Relaxed point defects in Ag2GeO3 (P212121)

Each is one defect in a periodic cell, named by the atoms that it adds and removes. Nearby atoms may have rearranged, and its site needn't be the most stable one. Unless it was free, the lattice is the bulk crystal's, which may come from another functional.

One Ag vacancy (Ag31Ge16O48, charge -1), relaxed in r2SCAN:
95
Lattice="9.3054 6.9873 0 9.3054 -6.9873 0 0 6.9873 -10.5697" pbc="T T T"
O 12.386 4.134 -10.195
O 7.698 11.086 -10.176
O 7.682 4.12 -10.146
O 12.349 11.088 -10.13
O 3.386 8.208 -9.95
O 8.023 1.19 -9.934
Ge 6.897 2.583 -9.876
Ge 11.55 2.626 -9.886
O 8.048 8.166 -9.926
O 12.69 8.165 -9.925
Ge 6.901 9.563 -9.9
Ge 11.546 9.561 -9.887
Ag 6.547 6.091 -9.256
Ag 15.872 6.086 -9.252
Ag 1.894 6.134 -9.223
Ag 11.213 6.071 -9.245
O 6.048 2.522 -8.331
O 10.73 2.583 -8.347
O 6.066 9.475 -8.349
O 10.712 9.487 -8.332
Ag 9.217 4.202 -8.167
Ag 13.866 4.216 -8.173
Ag 4.552 4.252 -8.171
Ag 9.248 11.205 -8.159
Ag 4.716 7.74 -7.697
Ag 9.388 7.711 -7.683
Ag 14.051 7.717 -7.689
O 17.157 5.832 -7.577
O 3.235 6.03 -7.497
O 7.897 5.983 -7.536
O 12.542 5.999 -7.518
Ag 2.748 2.605 -6.605
Ag 7.409 2.574 -6.609
Ag 12.002 2.586 -6.626
Ag 7.403 9.588 -6.618
Ge 7.073 -0.957 -6.03
O 5.906 4.696 -5.952
Ge 7.062 6.078 -5.983
Ge 11.71 6.078 -5.965
Ge 11.716 -0.865 -5.938
O 1.283 4.711 -5.912
O 10.554 4.697 -5.92
O 15.195 4.656 -5.921
O 6.274 0.575 -5.765
O 6.266 7.61 -5.729
O 10.911 7.611 -5.717
O 11.011 0.672 -5.578
O 3.955 2.864 -4.857
O 13.191 2.869 -4.852
O 17.906 2.873 -4.862
O 8.572 2.882 -4.828
O 8.221 -1.209 -4.659
Ge 9.39 -2.578 -4.609
O 12.906 -1.211 -4.619
Ge 4.751 4.398 -4.607
Ge 9.379 4.406 -4.592
Ge 14.018 4.385 -4.601
O 8.231 5.801 -4.642
O 12.881 5.791 -4.629
Ag 5.102 0.876 -4
Ag 14.368 0.897 -3.979
Ag 9.736 7.89 -3.954
Ag 9.714 0.879 -3.944
O 5.603 4.49 -3.063
O 10.208 -2.507 -3.044
O 10.221 4.503 -3.043
O 14.852 4.46 -3.045
Ag 7.068 2.745 -2.892
Ag 11.698 2.746 -2.901
Ag 16.365 2.749 -2.892
Ag 2.412 2.766 -2.891
Ag 6.89 -0.766 -2.416
Ag 11.558 -0.744 -2.405
Ag 6.912 6.278 -2.4
Ag 11.553 6.269 -2.378
O 3.76 1.001 -2.274
O 8.377 0.965 -2.235
O 13.051 0.989 -2.237
O 17.716 1.009 -2.232
Ag 13.57 -2.593 -1.359
Ag 8.875 -2.606 -1.324
Ag 8.892 4.399 -1.33
Ag 13.522 4.379 -1.321
Ge 9.226 -6.057 -0.66
O 10.374 -4.662 -0.652
Ge 4.562 0.916 -0.703
Ge 9.223 0.893 -0.688
Ge 13.881 0.915 -0.682
O 5.732 2.288 -0.668
O 10.37 2.286 -0.65
O 15.012 2.316 -0.638
O 5.36 -0.616 -0.445
O 10.032 -0.631 -0.435
O 14.702 -0.604 -0.434
O 10.041 6.391 -0.443

One Ge vacancy (Ag32Ge15O48, charge -4), loosely relaxed in r2SCAN:
95
Lattice="9.3054 6.9873 0 9.3054 -6.9873 0 0 6.9873 -10.5697" pbc="T T T"
O 7.696 11.106 -10.33
O 12.361 4.09 -10.117
O 7.763 4.178 -10.046
Ge 6.895 9.599 -9.994
O 12.319 11.079 -10.019
O 8.009 1.266 -9.896
O 3.445 8.161 -9.905
O 8.011 8.179 -9.91
O 12.708 8.182 -9.939
Ge 11.52 9.545 -9.854
Ge 11.576 2.553 -9.842
Ge 6.906 2.677 -9.838
Ag 15.913 6.081 -9.359
Ag 1.816 6.1 -9.155
Ag 11.223 6.055 -9.18
Ag 6.509 6.131 -9.144
O 6.071 9.606 -8.434
O 10.744 2.404 -8.317
O 6.05 2.58 -8.3
O 10.661 9.408 -8.313
Ag 9.186 11.123 -8.196
Ag 4.532 4.237 -8.107
Ag 13.918 4.292 -8.137
Ag 9.22 4.252 -7.897
Ag 4.612 7.844 -7.686
Ag 14.113 7.765 -7.727
O 17.226 5.911 -7.585
O 12.7 6.093 -7.577
Ag 9.382 7.624 -7.581
Ag 9.331 0.792 -7.523
O 3.199 5.958 -7.502
O 7.79 6.058 -7.425
Ag 2.735 2.513 -6.604
Ag 7.367 2.578 -6.578
Ag 7.377 9.499 -6.642
Ag 12 2.669 -6.536
O 10.699 4.593 -6.226
Ge 7.1 -0.98 -6.02
Ge 11.729 5.961 -6.049
Ge 11.709 -0.939 -5.933
O 1.28 4.635 -5.924
O 15.319 4.572 -5.927
O 5.83 4.74 -5.904
O 6.008 7.648 -5.877
O 6.217 0.496 -5.79
Ge 6.992 6.166 -5.837
O 10.99 7.537 -5.761
O 10.949 0.594 -5.659
O 8.592 2.446 -4.995
O 17.921 2.804 -4.889
O 3.889 2.841 -4.833
O 13.305 2.871 -4.846
O 13.011 5.817 -4.758
O 8.286 -1.238 -4.692
Ge 9.399 -2.652 -4.606
O 12.841 -1.24 -4.57
Ge 4.703 4.365 -4.568
Ge 14.089 4.404 -4.612
O 7.964 6.092 -4.411
Ag 14.348 0.935 -3.97
Ag 5.167 0.969 -3.954
Ag 9.703 7.65 -4.005
Ag 9.758 0.93 -3.899
Ag 7.312 3.228 -3.565
O 14.949 4.494 -3.064
O 10.215 -2.547 -3.044
O 5.473 4.402 -2.986
Ag 2.304 2.596 -2.95
Ag 16.397 2.766 -2.884
O 10.42 4.62 -2.94
Ag 11.671 2.938 -2.849
Ag 6.936 -0.746 -2.465
Ag 11.63 6.213 -2.465
Ag 11.526 -0.688 -2.376
Ag 6.894 6.276 -2.418
O 3.725 0.901 -2.226
O 8.383 0.896 -2.195
O 12.997 1.147 -2.244
O 17.755 1.126 -2.206
Ag 8.96 4.412 -1.484
Ag 8.9 -2.59 -1.291
Ag 13.476 -2.649 -1.317
Ag 13.504 4.449 -1.291
Ge 4.587 0.859 -0.691
Ge 9.203 0.861 -0.653
Ge 13.878 1.015 -0.722
O 5.71 2.256 -0.724
Ge 9.212 -6.042 -0.639
O 10.42 -4.695 -0.619
O 14.73 -0.503 -0.572
O 10.343 2.251 -0.594
O 15.003 2.427 -0.59
O 5.396 -0.656 -0.388
O 10.044 -0.648 -0.365
O 9.888 6.382 -0.258

One Ge vacancy (Ag32Ge15O48, charge -3, atomic moments summing to 0.9 μB), loosely relaxed in r2SCAN:
95
Lattice="9.3054 6.9873 0 9.3054 -6.9873 0 0 6.9873 -10.5697" pbc="T T T"
O 12.341 4.089 -10.152
O 7.671 11.088 -10.165
O 7.636 4.188 -10.132
O 12.218 11.119 -10.107
O 7.938 1.294 -9.889
Ge 11.526 2.571 -9.874
Ge 6.8 2.678 -9.92
O 3.367 8.162 -9.898
O 7.999 8.155 -9.887
O 12.665 8.21 -9.929
Ge 6.872 9.565 -9.908
Ge 11.476 9.565 -9.864
Ag 15.869 6.101 -9.278
Ag 6.492 6.127 -9.152
Ag 11.22 6.066 -9.209
Ag 1.792 6.155 -9.113
O 5.829 2.605 -8.443
O 10.704 2.475 -8.334
O 10.67 9.447 -8.294
O 6.047 9.522 -8.343
Ag 13.878 4.231 -8.152
Ag 9.181 11.155 -8.156
Ag 4.467 4.31 -8.124
Ag 9.213 4.246 -8.021
Ag 14.042 7.733 -7.706
O 12.637 6.028 -7.562
Ag 9.383 7.648 -7.613
Ag 4.677 7.782 -7.594
O 17.193 5.938 -7.546
O 3.195 5.998 -7.484
O 7.826 6.023 -7.469
Ag 9.332 0.818 -7.428
Ag 7.202 2.612 -6.807
Ag 2.751 2.552 -6.564
Ag 11.985 2.626 -6.558
Ag 7.384 9.506 -6.594
O 10.634 4.607 -6.153
Ge 7.049 -0.96 -5.994
Ge 11.695 5.982 -6.032
Ge 11.719 -0.951 -5.9
O 1.272 4.634 -5.902
O 15.264 4.591 -5.905
O 5.929 4.669 -5.861
O 6.187 0.527 -5.751
Ge 7.103 6.072 -5.84
O 6.167 7.576 -5.746
O 10.978 7.564 -5.744
O 10.955 0.574 -5.601
O 8.735 2.355 -5.538
O 13.265 2.829 -4.829
O 17.894 2.827 -4.833
O 3.949 2.852 -4.795
O 8.25 -1.221 -4.676
O 12.92 5.761 -4.709
Ge 9.375 -2.623 -4.592
Ge 14.041 4.373 -4.597
O 3.592 5.732 -4.596
Ge 4.787 4.364 -4.514
O 8.22 5.869 -4.522
Ag 9.434 3.848 -4.354
Ag 5.044 0.851 -3.963
Ag 9.692 7.728 -3.987
Ag 14.355 0.863 -3.942
Ag 9.61 0.951 -3.924
O 10.19 -2.511 -3.032
O 14.867 4.481 -3.034
Ag 2.346 2.696 -2.93
Ag 16.354 2.739 -2.893
O 5.527 4.527 -2.945
Ag 11.683 2.831 -2.846
O 10.445 4.65 -2.735
Ag 6.959 6.187 -2.465
Ag 6.862 -0.766 -2.427
Ag 11.491 -0.713 -2.404
Ag 11.615 6.336 -2.403
O 8.321 0.865 -2.187
O 3.721 0.975 -2.199
O 12.972 1.022 -2.24
O 17.675 1.01 -2.193
Ag 8.85 -2.592 -1.309
Ag 13.495 -2.614 -1.325
Ag 8.95 4.411 -1.276
Ag 13.471 4.431 -1.287
Ge 9.161 0.838 -0.656
Ge 13.83 0.941 -0.7
O 14.958 2.358 -0.703
Ge 9.145 -6.04 -0.615
O 10.342 -4.682 -0.636
Ge 4.557 0.889 -0.646
O 10.305 2.229 -0.611
O 5.679 2.279 -0.633
O 10.002 -0.668 -0.359
O 5.334 -0.645 -0.367
O 14.653 -0.567 -0.437
O 9.867 6.411 -0.217

One interstitial O atom (Ag32Ge16O49, charge -2), loosely relaxed in r2SCAN:
97
Lattice="9.3054 6.9873 0 9.3054 -6.9873 0 0 6.9873 -10.5697" pbc="T T T"
O 12.323 3.967 -10.252
O 7.788 1.1 -10.138
O 7.643 4.079 -10.129
O 12.346 11.001 -10.065
O 7.737 11.073 -10.088
Ge 11.415 2.42 -9.859
Ge 6.809 2.561 -9.929
O 8.071 8.129 -9.883
O 12.622 8.091 -9.891
O 3.553 8.256 -9.916
Ge 6.939 9.54 -9.869
Ge 11.504 9.495 -9.81
Ag 1.976 5.906 -9.627
O 10.301 0.895 -9.536
Ag 15.852 6.087 -9.261
Ag 11.231 5.915 -9.23
Ag 6.538 6.068 -9.239
Ag 13.792 4.195 -8.399
O 5.996 2.499 -8.348
O 6.074 9.46 -8.336
O 10.951 3.019 -8.224
Ag 9.158 4.216 -8.163
O 10.695 9.429 -8.246
Ag 9.259 11.251 -8.176
Ag 4.566 4.225 -8.09
Ag 4.722 7.738 -7.711
Ag 14.004 7.715 -7.697
O 17.201 6.014 -7.564
Ag 9.412 7.633 -7.645
Ag 9.392 1.02 -7.49
O 3.334 5.997 -7.507
O 7.866 5.969 -7.494
O 12.56 6.008 -7.458
Ag 7.294 2.651 -6.62
Ag 12.167 2.705 -6.556
Ag 7.414 9.59 -6.644
Ag 2.739 2.59 -6.521
Ge 7.049 -0.905 -6.03
Ge 11.762 -0.875 -5.998
O 1.278 4.742 -5.979
O 15.185 4.706 -5.968
O 5.91 4.696 -5.863
O 10.561 4.697 -5.899
Ge 7.071 6.077 -5.92
Ge 11.718 6.072 -5.914
O 6.237 0.619 -5.758
O 10.953 0.65 -5.72
O 6.306 7.618 -5.678
O 10.917 7.597 -5.636
O 8.536 2.839 -4.902
O 17.928 2.911 -4.94
O 13.311 2.842 -4.788
O 3.932 2.923 -4.766
Ge 9.394 -2.542 -4.654
O 8.223 -1.165 -4.693
O 12.882 -1.156 -4.605
Ge 9.38 4.344 -4.602
Ge 14.078 4.394 -4.59
O 8.25 5.752 -4.6
O 12.881 5.753 -4.564
Ge 4.734 4.454 -4.521
Ag 5.126 0.891 -3.985
Ag 9.743 0.876 -3.966
Ag 14.413 0.893 -3.914
Ag 9.685 7.926 -3.905
O 10.188 -2.438 -3.093
O 10.227 4.306 -3.07
O 14.933 4.47 -3.05
O 5.606 4.581 -2.993
Ag 2.385 2.758 -2.857
Ag 7.066 2.758 -2.916
Ag 11.716 2.707 -2.85
Ag 16.365 2.78 -2.802
Ag 11.566 6.293 -2.453
Ag 6.943 -0.758 -2.397
Ag 11.549 -0.782 -2.378
O 3.849 1.01 -2.28
Ag 6.969 6.374 -2.32
O 8.421 0.961 -2.228
O 12.99 0.97 -2.225
O 17.678 1.165 -2.201
Ag 8.835 4.327 -1.351
Ag 13.54 -2.651 -1.325
Ag 8.891 -2.61 -1.311
Ag 13.507 4.445 -1.311
O 9.888 6.299 -1.007
O 10.371 -4.543 -0.83
Ge 4.633 0.933 -0.706
Ge 9.227 0.858 -0.663
Ge 13.806 0.896 -0.662
O 5.864 2.263 -0.708
Ge 9.308 -6.051 -0.597
O 10.346 2.269 -0.587
O 14.812 2.386 -0.597
O 5.407 -0.624 -0.467
O 10.034 -0.663 -0.408
O 14.63 -0.619 -0.425

One interstitial O atom (Ag32Ge16O49, charge -1, atomic moments summing to 0.9 μB), loosely relaxed in r2SCAN:
97
Lattice="9.3054 6.9873 0 9.3054 -6.9873 0 0 6.9873 -10.5697" pbc="T T T"
O 12.348 3.968 -10.195
O 7.849 1.117 -10.062
O 7.663 4.094 -10.145
O 7.747 11.086 -10.114
O 12.295 11.082 -10.109
Ge 6.839 2.574 -9.922
O 8.083 8.14 -9.901
O 3.555 8.228 -9.91
O 12.646 8.17 -9.892
Ge 6.951 9.55 -9.877
Ge 11.459 2.429 -9.824
Ge 11.495 9.544 -9.833
Ag 1.995 5.957 -9.613
O 10.352 0.806 -9.437
Ag 6.537 6.081 -9.257
Ag 15.847 6.096 -9.252
Ag 11.242 5.962 -9.243
O 6.002 2.521 -8.355
Ag 13.827 4.2 -8.35
O 6.094 9.462 -8.341
O 10.691 9.48 -8.269
O 10.874 2.954 -8.214
Ag 9.156 4.266 -8.154
Ag 4.568 4.236 -8.1
Ag 9.202 11.224 -8.147
Ag 4.716 7.726 -7.694
Ag 9.414 7.663 -7.651
Ag 14.011 7.725 -7.689
O 3.222 5.984 -7.612
O 17.203 6.022 -7.561
Ag 9.308 1.068 -7.459
O 7.85 5.999 -7.509
O 12.554 6.009 -7.478
Ag 7.261 2.688 -6.596
Ag 12.14 2.701 -6.56
Ag 7.402 9.573 -6.617
Ag 2.735 2.594 -6.542
Ge 7.05 -0.908 -6.024
Ge 11.711 -0.888 -6.048
O 1.249 4.715 -5.983
O 15.193 4.697 -5.974
O 5.893 4.707 -5.883
O 10.562 4.699 -5.899
Ge 7.053 6.089 -5.936
Ge 11.725 6.072 -5.927
O 6.24 0.617 -5.751
O 10.927 0.643 -5.755
O 6.259 7.619 -5.696
O 10.919 7.596 -5.644
O 8.527 2.86 -4.887
O 17.915 2.879 -4.896
O 13.3 2.838 -4.806
O 3.921 2.917 -4.788
O 8.222 -1.184 -4.685
O 12.868 -1.148 -4.687
Ge 9.383 -2.567 -4.641
Ge 9.368 4.37 -4.608
Ge 14.089 4.379 -4.594
O 12.897 5.747 -4.585
O 8.236 5.777 -4.618
Ge 4.709 4.455 -4.547
Ag 5.108 0.892 -3.986
Ag 9.737 0.877 -3.985
Ag 14.391 0.887 -3.919
Ag 9.713 7.891 -3.893
O 10.198 -2.463 -3.086
O 10.213 4.361 -3.068
O 14.957 4.427 -3.059
O 5.559 4.585 -3.007
Ag 11.707 2.728 -2.869
Ag 7.044 2.759 -2.925
Ag 16.415 2.687 -2.796
Ag 2.386 2.759 -2.846
Ag 11.604 6.258 -2.493
Ag 6.94 -0.766 -2.415
Ag 11.558 -0.776 -2.411
O 3.825 1.022 -2.272
Ag 6.935 6.334 -2.327
O 8.423 0.962 -2.244
O 12.992 0.985 -2.226
O 17.755 1.012 -2.139
Ag 8.841 4.328 -1.369
Ag 8.903 -2.617 -1.316
Ag 13.527 -2.641 -1.306
Ag 13.542 4.42 -1.327
O 10.042 6.242 -0.822
O 10.379 -4.588 -0.748
Ge 4.641 0.941 -0.713
Ge 9.236 0.861 -0.682
Ge 13.816 0.915 -0.666
O 5.859 2.277 -0.707
O 10.349 2.283 -0.612
O 14.872 2.374 -0.619
Ge 9.341 -6.091 -0.528
O 5.402 -0.622 -0.481
O 10.058 -0.653 -0.426
O 14.622 -0.606 -0.409

One interstitial Ag atom (Ag33Ge16O48, charge +1), relaxed in r2SCAN:
97
Lattice="9.3054 6.9873 0 9.3054 -6.9873 0 0 6.9873 -10.5697" pbc="T T T"
O 12.107 4.076 -10.482
O 7.808 4.218 -10.109
O 7.646 11.133 -10.09
O 12.31 11.156 -10.102
Ge 11.485 2.526 -9.956
O 8.077 1.301 -9.943
Ge 6.958 2.714 -9.886
Ag 13.698 5.439 -9.916
O 3.396 8.191 -9.898
O 8.048 8.23 -9.892
O 12.804 8.269 -9.948
Ge 6.865 9.593 -9.852
Ge 11.565 9.595 -9.883
Ag 1.839 6.113 -9.245
Ag 6.572 6.132 -9.237
Ag 16.158 6.287 -9.215
Ag 11.107 6.132 -9.14
O 6.085 2.546 -8.361
O 10.716 2.525 -8.373
O 10.737 9.444 -8.333
O 6.062 9.454 -8.281
Ag 4.557 4.253 -8.213
Ag 9.219 4.214 -8.119
Ag 9.225 11.158 -8.148
Ag 9.389 0.771 -7.659
Ag 13.898 4.006 -7.683
Ag 4.695 7.692 -7.671
Ag 14.065 7.694 -7.699
Ag 9.333 7.768 -7.637
O 12.538 5.878 -7.497
O 3.183 6.003 -7.539
O 7.905 6.001 -7.538
O 7.984 -1.02 -7.408
Ag 2.749 2.577 -6.633
Ag 7.375 2.59 -6.611
Ag 11.945 2.517 -6.534
Ag 7.402 9.578 -6.545
Ge 11.688 -0.925 -5.969
O 5.883 4.674 -6.011
Ge 7.038 6.061 -6.006
Ge 7.087 -0.902 -5.894
O 10.547 4.642 -5.904
O 1.238 4.673 -5.923
Ge 11.69 6.034 -5.943
O 15.26 4.681 -5.81
O 6.217 0.603 -5.74
O 10.882 0.595 -5.675
O 6.245 7.593 -5.749
O 10.892 7.572 -5.745
O 3.914 2.839 -4.887
O 8.556 2.831 -4.853
O 13.221 2.901 -4.832
O 17.888 2.901 -4.792
O 12.889 -1.211 -4.657
Ge 4.715 4.375 -4.682
O 8.198 5.754 -4.668
Ge 9.401 -2.56 -4.556
O 8.25 -1.164 -4.551
Ge 9.346 4.363 -4.591
O 12.871 5.806 -4.611
Ge 14.024 4.421 -4.519
Ag 14.386 0.917 -3.997
Ag 9.618 7.79 -4.035
Ag 5.068 0.873 -3.948
Ag 9.733 0.894 -3.909
Ag 2.258 2.564 -3.076
O 5.581 4.419 -3.14
O 10.285 -2.481 -3.032
O 10.157 4.487 -3.029
O 14.837 4.526 -2.967
Ag 7.054 2.704 -2.874
Ag 11.693 2.804 -2.879
Ag 16.388 2.816 -2.89
Ag 6.873 6.176 -2.505
Ag 11.594 -0.684 -2.357
Ag 11.49 6.262 -2.389
Ag 6.912 -0.739 -2.338
O 17.627 0.937 -2.286
O 13.092 1.072 -2.255
O 3.734 0.96 -2.221
O 8.395 0.993 -2.2
Ag 4.087 4.102 -1.657
Ag 8.979 -2.574 -1.306
Ag 8.823 4.364 -1.303
Ag 13.473 4.465 -1.287
O 10.38 -4.81 -0.755
Ge 9.162 -6.123 -0.741
Ge 4.562 0.898 -0.666
Ge 13.979 1.153 -0.742
O 15.083 2.562 -0.676
Ge 9.227 0.95 -0.647
O 5.69 2.311 -0.615
O 10.39 2.331 -0.642
O 15.001 -0.261 -0.488
O 5.379 -0.616 -0.397
O 10.066 -0.557 -0.381
O 9.917 6.314 -0.404

One interstitial Ge atom (Ag32Ge17O48, charge +2), loosely relaxed in r2SCAN:
97
Lattice="9.3054 6.9873 0 9.3054 -6.9873 0 0 6.9873 -10.5697" pbc="T T T"
O 9.429 6.201 -10.434
O 7.606 4.211 -10.194
O 12.275 11.022 -10.201
O 12.353 4.101 -10.109
O 3.481 8.138 -10.119
O 7.662 11.185 -10.12
O 8.065 1.293 -9.869
Ge 11.65 2.518 -9.905
O 12.719 8.111 -9.886
Ge 11.536 9.481 -9.871
Ge 6.786 9.698 -9.888
Ge 6.856 2.604 -9.849
O 7.911 8.298 -9.809
Ag 6.177 6.285 -9.386
Ag 1.939 6.087 -9.318
Ag 11.413 6.104 -9.226
Ag 15.827 6.141 -9.232
Ge 8.802 5.096 -9.022
O 11.101 2.052 -8.291
O 6.081 2.638 -8.282
O 10.721 9.47 -8.312
O 5.942 9.586 -8.347
Ag 4.494 4.235 -8.192
Ag 9.243 11.209 -8.223
Ag 13.84 4.299 -8.067
O 7.719 6.163 -7.802
Ag 9.411 0.585 -7.687
Ag 4.651 7.816 -7.71
O 17.166 5.938 -7.553
O 3.258 6.034 -7.587
Ag 14.075 7.819 -7.649
Ag 9.7 3.536 -7.472
Ag 9.377 7.852 -7.468
O 12.658 6.063 -7.383
Ag 2.764 2.625 -6.608
Ag 7.337 9.67 -6.62
Ag 12.195 2.507 -6.469
Ag 7.356 2.577 -6.506
Ge 7.061 6.129 -6.09
Ge 7.08 -0.94 -5.977
Ge 11.742 -0.892 -6.024
O 1.316 4.682 -6.013
O 5.977 4.712 -6.013
O 15.225 4.675 -5.853
Ge 11.805 6.144 -5.849
O 6.258 7.643 -5.814
O 6.325 0.612 -5.741
O 10.895 0.601 -5.703
O 10.705 4.715 -5.747
O 10.934 7.643 -5.663
O 4.029 2.918 -4.935
O 17.936 2.888 -4.902
O 8.644 2.936 -4.831
O 8.314 5.896 -4.832
Ge 9.448 -2.576 -4.684
O 8.313 -1.18 -4.692
O 13.21 2.917 -4.681
Ge 4.806 4.449 -4.654
O 3.651 5.835 -4.723
Ge 14.06 4.429 -4.506
Ge 9.399 4.487 -4.527
O 12.953 5.853 -4.495
Ag 14.368 0.897 -4.006
Ag 5.124 0.955 -4.047
Ag 9.725 0.893 -3.923
Ag 9.728 7.932 -3.914
O 10.313 -2.442 -3.135
O 5.612 4.547 -3.089
O 14.941 4.436 -2.981
Ag 7.111 2.748 -2.905
Ag 16.344 2.701 -2.939
Ag 2.436 2.844 -2.946
O 10.154 4.56 -2.942
Ag 11.642 2.773 -2.805
Ag 6.934 -0.773 -2.555
Ag 11.631 -0.727 -2.555
Ag 6.919 6.285 -2.451
O 3.723 1.126 -2.421
Ag 11.554 6.319 -2.344
O 8.409 0.85 -2.164
O 13.024 0.968 -2.22
O 17.67 1.045 -2.201
Ag 8.889 -2.66 -1.498
Ag 13.542 -2.545 -1.336
Ag 8.847 4.403 -1.267
Ag 13.514 4.371 -1.321
Ge 4.612 0.997 -0.911
O 5.754 2.39 -0.761
Ge 9.216 -6.024 -0.654
O 5.366 -0.567 -0.741
Ge 13.884 0.897 -0.679
O 10.336 -4.612 -0.563
O 10.386 2.013 -0.602
O 15.007 2.319 -0.61
Ge 9.037 0.854 -0.532
O 14.712 -0.616 -0.448
O 10.007 6.416 -0.447

O in place of one Ag atom (Ag31Ge16O49, charge +1), loosely relaxed in r2SCAN:
96
Lattice="9.3054 6.9873 0 9.3054 -6.9873 0 0 6.9873 -10.5697" pbc="T T T"
O 7.689 11.085 -10.17
O 12.307 11.101 -10.191
O 7.698 4.121 -10.141
O 12.345 4.079 -10.131
O 8.002 1.193 -9.959
Ge 11.541 2.549 -9.88
Ge 6.873 2.6 -9.901
O 3.363 8.132 -9.914
O 12.69 8.196 -9.9
Ge 6.894 9.556 -9.873
Ge 11.507 9.561 -9.918
O 8.074 8.191 -9.821
Ag 6.533 6.09 -9.257
Ag 11.193 6.095 -9.269
Ag 1.877 6.094 -9.236
Ag 15.899 6.09 -9.239
O 6.036 2.532 -8.347
O 10.716 2.466 -8.306
O 6.07 9.546 -8.303
O 10.711 9.54 -8.339
Ag 9.201 4.237 -8.181
Ag 4.509 4.274 -8.202
Ag 13.882 4.261 -8.191
Ag 9.198 11.219 -8.166
Ag 9.333 0.796 -7.785
Ag 9.361 7.743 -7.676
Ag 14.028 7.719 -7.693
Ag 4.752 7.776 -7.676
O 12.523 5.978 -7.557
O 7.967 -0.937 -7.503
O 7.854 6.002 -7.533
O 3.189 6.115 -7.473
Ag 2.731 2.615 -6.62
Ag 7.365 2.625 -6.641
Ag 12.065 2.643 -6.623
Ag 7.385 9.612 -6.57
Ge 7.101 -0.849 -5.957
Ge 7.055 6.082 -5.96
Ge 11.686 6.074 -6.002
Ge 11.779 -0.913 -5.874
O 5.901 4.685 -5.932
O 10.549 4.672 -5.949
O 15.259 4.734 -5.939
O 1.249 4.779 -5.892
O 6.228 0.648 -5.761
O 10.883 7.608 -5.772
O 6.251 7.613 -5.695
O 11.004 0.692 -5.471
O 8.483 2.905 -4.885
O 13.279 2.907 -4.898
O 3.888 2.866 -4.846
O 17.896 2.923 -4.837
O 12.879 5.816 -4.679
Ge 9.374 -2.523 -4.567
O 8.223 -1.155 -4.6
Ge 4.774 4.346 -4.575
Ge 9.363 4.376 -4.619
Ge 14.054 4.449 -4.639
O 3.65 5.765 -4.577
O 8.25 5.81 -4.64
Ag 5.057 0.889 -3.972
O 10.926 0.854 -4.02
Ag 9.699 7.887 -4.006
Ag 14.371 0.901 -3.932
O 10.23 4.42 -3.072
O 10.231 -2.507 -3.019
Ag 11.729 2.688 -2.961
O 5.613 4.38 -3.021
O 14.83 4.53 -3.041
Ag 2.386 2.714 -2.868
Ag 7.154 2.675 -2.921
Ag 16.359 2.782 -2.89
Ag 6.906 -0.794 -2.452
Ag 11.542 -0.767 -2.427
Ag 6.893 6.218 -2.385
Ag 11.498 6.246 -2.449
O 17.683 0.988 -2.269
O 3.717 0.952 -2.229
O 13.022 0.964 -2.208
O 8.176 0.917 -2.113
Ag 13.451 4.358 -1.382
Ag 8.893 -2.614 -1.31
Ag 13.545 -2.628 -1.314
Ag 8.901 4.359 -1.342
Ge 9.193 -6.094 -0.708
Ge 4.55 0.855 -0.674
Ge 9.158 0.875 -0.674
Ge 13.87 0.905 -0.657
O 10.338 2.255 -0.675
O 14.997 2.319 -0.66
O 10.348 -4.704 -0.63
O 5.685 2.255 -0.6
O 5.308 -0.704 -0.426
O 10.007 -0.637 -0.438
O 14.674 -0.626 -0.416
O 9.988 6.347 -0.435
